Relaxed structures: P-3m1 MgI2(0001) on Pnma ThS2(001)

2 cells of MgI2(0001) on 1 of ThS2(001), with [11-20] along [010]; the film is strained by +3.1% and +1.0% in the plane and −0.9% along its normal. The learned potential PET-MAD placed the film on the substrate, for up to three pairs of terminations. DFT then relaxed up to 6 Å on each side of the interface, with the rest of the substrate held and the rest of the film rigid, and the same atoms of each slab alone.

The interface (12 I, 6 Mg, 24 S and 12 Th atoms), relaxed in r2SCAN+rVV10:
54
Lattice="4.2853 0 0 0 7.2693 0 0 0 57.6" pbc="T T F"
S 1.069 3.367 6.731
S 3.211 6.24 7.453
Th 3.209 1.849 7.579
S 1.07 0.915 9.038
Th 1.063 5.428 9.132
S 3.211 3.477 9.782
S 3.213 7.063 11.217
Th 1.071 1.782 11.664
S 1.071 4.651 11.995
S 3.214 2.619 13.203
Th 3.214 5.446 13.621
S 1.071 0.209 14.027
S 1.071 3.844 15.484
Th 3.214 1.812 15.889
S 3.214 6.253 16.307
S 1.071 1.016 17.515
Th 1.071 5.458 17.933
S 3.214 3.425 18.339
S 3.214 7.06 19.796
Th 1.071 1.823 20.201
S 1.071 4.651 20.619
S 3.214 2.619 21.827
Th 3.214 5.446 22.245
S 1.071 0.209 22.651
S 1.071 3.844 24.108
Th 3.214 1.812 24.514
S 3.214 6.253 24.932
S 1.071 1.016 26.139
Th 1.071 5.425 26.483
S 3.214 3.423 26.934
S 3.216 7.097 28.348
Th 1.074 1.784 28.965
S 1.073 4.547 29.119
Th 3.216 5.471 30.575
S 3.216 2.631 30.668
S 1.074 7.09 31.252
I 1.082 1.985 34.124
I 3.224 5.532 34.131
Mg 3.225 0.797 35.709
Mg 1.083 4.301 35.808
I 1.083 6.785 37.342
I 3.227 3.151 37.455
I 1.087 1.954 40.92
I 3.23 5.589 40.92
Mg 3.23 0.743 42.559
Mg 1.088 4.377 42.559
I 3.23 3.163 44.197
I 1.088 6.797 44.197
I 1.081 1.959 47.715
I 3.223 5.594 47.715
Mg 3.223 0.748 49.349
Mg 1.081 4.383 49.349
I 3.225 3.17 50.973
I 1.083 6.804 50.973

The strained slab of P-3m1 MgI2(0001) alone (12 I and 6 Mg atoms), relaxed in r2SCAN+rVV10:
18
Lattice="4.2853 0 0 0 7.2693 0 0 0 30.24" pbc="T T F"
I 1.092 1.924 6.706
I 3.234 5.556 6.706
Mg 3.234 0.712 8.335
Mg 1.1 4.346 8.335
I 3.236 3.131 9.971
I 1.092 6.767 9.966
I 1.096 1.939 13.481
I 3.239 5.574 13.481
Mg 3.24 0.727 15.12
Mg 1.097 4.362 15.12
I 3.24 3.147 16.758
I 1.097 6.782 16.758
I 1.09 1.944 20.276
I 3.232 5.579 20.276
Mg 3.232 0.733 21.91
Mg 1.09 4.367 21.91
I 3.235 3.154 23.534
I 1.092 6.789 23.534
